Relaxed surfaces of HgZn2Te3 (Imm2)

Miller indices refer to the conventional cell with roughly a = 13.1 Å, b = 4.4 Å, c = 6.2 Å. A slab's termination, or an adsorbate's site, needn't be the most stable one. Unless it was free, the lattice is the bulk crystal's, which may come from another functional.

A (100) slab (2 Hg, 6 Te and 4 Zn atoms), relaxed in r2SCAN+rVV10 with the first 4 atoms held:
12
Lattice="4.3567 0 0 0 6.1752 0 0 0 25.1334" pbc="T T F"
Te 2.178 1.702 11.463
Hg 0 6.149 11.463
Zn 2.178 3.097 13.67
Te 0 4.559 13.745
Te 2.178 1.587 6.948
Zn 0 0.388 7.641
Zn 2.178 3.001 9.152
Te 0 4.504 9.178
Te 2.178 1.412 15.692
Zn 0 6.088 15.939
Hg 2.178 3.498 17.468
Te 0 4.961 18.293

A (010) slab (5 Hg, 15 Te and 10 Zn atoms), relaxed in r2SCAN+rVV10:
30
Lattice="6.1752 0 0 0 13.0808 0 0 0 22.9735" pbc="T T F"
Te 4.784 6.54 6.705
Te 4.49 2.324 6.908
Te 4.49 10.756 6.908
Hg 5.806 0 7.584
Zn 5.846 4.382 7.618
Zn 5.846 8.698 7.618
Hg 3.293 6.54 9.077
Zn 3.245 2.223 9.212
Zn 3.245 10.858 9.212
Te 1.831 0 9.257
Te 1.592 4.283 9.32
Te 1.592 8.797 9.32
Hg 0.111 0 11.487
Te 4.638 2.297 11.487
Zn 0.107 4.366 11.487
Te 4.824 6.54 11.487
Zn 0.107 8.715 11.487
Te 4.638 10.784 11.487
Te 1.831 0 13.716
Te 1.592 4.283 13.653
Te 1.592 8.797 13.653
Zn 3.245 2.223 13.761
Zn 3.245 10.858 13.761
Hg 3.293 6.54 13.897
Hg 5.806 0 15.39
Zn 5.846 4.382 15.355
Zn 5.846 8.698 15.355
Te 4.49 2.324 16.066
Te 4.49 10.756 16.066
Te 4.784 6.54 16.268

A (100) slab (2 Hg, 6 Te and 4 Zn atoms), relaxed in r2SCAN+rVV10:
12
Lattice="4.3567 0 0 0 6.1752 0 0 0 25.3646" pbc="T T F"
Te 0 4.578 6.785
Zn 2.178 3.462 7.643
Hg 0 5.994 9.184
Te 2.178 1.612 9.43
Te 0 4.502 11.62
Zn 2.178 3.012 11.67
Te 2.178 1.415 13.745
Zn 0 6.099 13.694
Te 0 4.7 15.934
Hg 2.178 2.906 16.181
Zn 0 0.374 17.722
Te 2.178 1.491 18.58

A (312) slab (5 Hg, 15 Te and 10 Zn atoms), relaxed in r2SCAN+rVV10 with the first 6 atoms held:
30
Lattice="7.5535 0 0 0.0113 10.6798 0 0 0 23.1988" pbc="T T F"
Te 7.498 8.036 11.493
Hg 2.527 3.559 11.576
Te 5.153 4.476 11.595
Zn 5.058 7.099 11.615
Zn 7.532 10.659 11.587
Te 2.449 0.783 11.706
Te 2.499 0.926 6.842
Te 5.124 4.154 7.02
Te 0.263 8.039 6.995
Zn 2.798 3.326 7.724
Hg 5.46 6.801 7.689
Zn 0.368 10.502 7.729
Hg 3.66 0.05 9.227
Zn 6.245 3.574 9.321
Te 1.162 4.526 9.3
Zn 1.206 7.177 9.287
Te 6.354 0.939 9.435
Te 3.71 7.925 9.514
Te 6.193 0.924 13.651
Te 3.841 8.026 13.777
Zn 6.223 3.553 13.864
Te 1.162 4.387 13.898
Zn 3.756 10.67 13.9
Hg 1.111 7.225 13.973
Zn 2.878 3.253 15.428
Zn 5.35 6.828 15.48
Hg 0.317 10.45 15.524
Te 5.108 4.339 16.101
Te 2.774 0.802 16.194
Te 7.493 7.873 16.44

A (310) slab (10 Hg, 30 Te and 20 Zn atoms), relaxed in r2SCAN+rVV10:
60
Lattice="6.1752 0 0 0 18.4915 0 0 0 29.7081" pbc="T T F"
Hg 0.057 15.482 8.23
Te 1.605 1.26 8.447
Zn 6.15 3.083 8.429
Te 4.568 4.948 8.412
Te 4.373 10.841 8.446
Te 1.965 13.695 8.379
Zn 6.15 9.173 8.474
Te 1.734 7.491 8.622
Te 4.326 17.238 8.609
Hg 3.06 3.145 10.06
Zn 3.11 9.196 10.149
Hg 0.048 12.354 10.061
Zn 3.091 15.402 10.116
Zn 6.145 18.472 10.14
Zn 6.173 6.167 10.175
Te 1.44 16.834 11.623
Te 4.786 1.605 11.696
Te 4.596 7.65 11.688
Te 1.695 10.765 11.714
Te 1.45 4.679 11.809
Te 4.577 13.942 11.756
Hg 3.04 0.01 13.216
Zn 0 3.104 13.34
Zn 3.087 6.158 13.251
Zn 3.113 12.342 13.261
Zn 6.168 15.382 13.269
Hg 6.156 9.275 13.367
Te 1.458 13.765 14.745
Te 4.549 4.577 14.781
Te 4.799 16.984 14.82
Te 1.462 1.604 14.927
Te 1.711 7.689 14.888
Te 4.545 10.908 14.963
Hg 3.069 15.398 16.341
Zn 3.087 3.077 16.368
Zn 3.081 9.291 16.439
Zn 0.025 12.331 16.447
Zn 6.174 0.023 16.457
Hg 6.128 6.171 16.492
Te 4.538 1.502 17.899
Te 1.699 4.576 18.012
Te 1.49 10.731 17.953
Te 4.783 13.908 17.994
Te 1.509 17.023 18.02
Te 4.528 7.839 18.085
Zn 3.086 0.014 19.533
Hg 6.147 3.036 19.648
Zn 3.057 6.201 19.568
Zn 0.003 9.27 19.592
Hg 3.135 12.319 19.647
Zn 0.023 15.476 19.559
Te 1.238 7.435 21.099
Te 4.821 17.182 21.086
Zn 3.062 15.5 21.234
Te 1.481 1.234 21.296
Zn 3.062 3.098 21.279
Te 4.693 4.921 21.261
Te 5.053 10.978 21.329
Te 1.285 13.832 21.262
Hg 3.145 9.191 21.478

A (100) slab (3 Hg, 9 Te and 6 Zn atoms), relaxed in r2SCAN+rVV10 with the first 6 atoms held:
18
Lattice="4.3567 0 0 0 6.1752 0 0 0 31.6738" pbc="T T F"
Zn 2.178 3.097 13.67
Te 0 4.559 13.745
Te 2.178 1.472 15.721
Zn 0 0.009 15.796
Hg 2.178 3.062 18.003
Te 0 4.79 18.003
Te 2.178 1.643 6.892
Zn 0 0.449 7.596
Zn 2.178 3.068 9.086
Te 0 4.566 9.136
Te 2.178 1.764 11.396
Hg 0 6.17 11.456
Zn 0 0.008 20.216
Te 2.178 1.495 20.361
Te 0 4.525 22.266
Zn 2.178 3.036 22.546
Hg 0 0.44 24.04
Te 2.178 1.893 24.889

A (010) slab (8 Hg, 24 Te and 16 Zn atoms), relaxed in r2SCAN+rVV10 with the first 12 atoms held:
48
Lattice="6.1752 0 0 0 13.0808 0 0 0 29.5086" pbc="T T F"
Te 1.702 0 13.665
Zn 3.097 2.207 13.665
Te 1.472 4.258 13.665
Hg 3.062 6.54 13.665
Te 1.472 8.822 13.665
Zn 3.097 10.873 13.665
Hg 6.149 0 15.843
Te 4.559 2.282 15.843
Zn 0.009 4.333 15.843
Te 4.79 6.54 15.843
Zn 0.009 8.748 15.843
Te 4.559 10.799 15.843
Te 4.711 6.54 6.645
Te 4.399 2.334 6.866
Te 4.399 10.746 6.866
Hg 5.698 0 7.551
Zn 5.756 4.387 7.599
Zn 5.756 8.694 7.599
Hg 3.189 6.54 8.987
Te 1.727 0 9.219
Zn 3.13 2.23 9.155
Zn 3.13 10.851 9.155
Te 1.487 4.29 9.321
Te 1.487 8.791 9.321
Hg 6.162 0 11.444
Te 4.528 2.292 11.431
Te 4.736 6.54 11.394
Te 4.528 10.788 11.431
Zn 6.165 4.352 11.497
Zn 6.165 8.729 11.497
Zn 3.078 2.188 18.011
Zn 3.078 10.892 18.011
Te 1.649 0 18.114
Te 1.44 4.248 18.077
Hg 3.074 6.54 18.065
Te 1.44 8.833 18.077
Te 4.575 2.25 20.188
Te 4.575 10.83 20.188
Te 4.815 6.54 20.29
Zn 0.043 4.311 20.354
Zn 0.043 8.77 20.354
Hg 0.101 0 20.522
Zn 2.669 2.154 21.909
Zn 2.669 10.927 21.909
Hg 2.61 6.54 21.958
Te 1.311 4.206 22.642
Te 1.311 8.875 22.642
Te 1.624 0 22.863

A (312) slab (8 Hg, 24 Te and 16 Zn atoms), relaxed in r2SCAN+rVV10 with the first 14 atoms held:
48
Lattice="7.5535 0 0 0.0113 10.6798 0 0 0 29.7425" pbc="T T F"
Te 2.449 0.783 11.706
Te 6.23 0.912 13.674
Zn 6.265 3.535 13.769
Hg 1.271 7.115 13.758
Te 3.897 8.031 13.776
Zn 3.801 10.654 13.796
Te 1.192 4.339 13.888
Te 4.974 4.468 15.855
Zn 5.008 7.091 15.95
Hg 0.014 10.671 15.939
Te 2.629 0.908 15.957
Zn 2.534 3.531 15.977
Te 7.49 7.894 16.069
Te 3.717 8.024 18.036
Te 2.516 0.917 6.835
Te 0.27 8.047 6.935
Te 5.152 4.164 6.968
Zn 2.838 3.321 7.696
Hg 5.477 6.809 7.668
Zn 0.375 10.496 7.716
Hg 3.652 0.06 9.238
Zn 6.293 3.564 9.25
Zn 1.223 7.181 9.218
Te 1.203 4.527 9.27
Te 6.363 0.934 9.429
Te 3.724 7.926 9.494
Te 7.525 8.03 11.423
Te 5.213 4.481 11.52
Hg 2.562 3.59 11.567
Zn 5.066 7.115 11.605
Zn 7.526 10.653 11.589
Hg 6.317 3.552 18.144
Zn 3.771 10.655 18.123
Te 1.423 4.45 18.199
Zn 1.264 7.08 18.167
Te 6.25 0.749 18.325
Te 2.433 0.898 20.206
Te 0.068 7.996 20.341
Zn 2.476 3.525 20.464
Te 4.967 4.366 20.477
Hg 4.875 7.208 20.511
Zn 7.556 10.638 20.508
Zn 6.686 3.231 22.007
Zn 1.59 6.802 22.038
Hg 4.121 10.433 22.077
Te 1.358 4.32 22.693
Te 6.564 0.785 22.791
Te 3.736 7.854 22.99
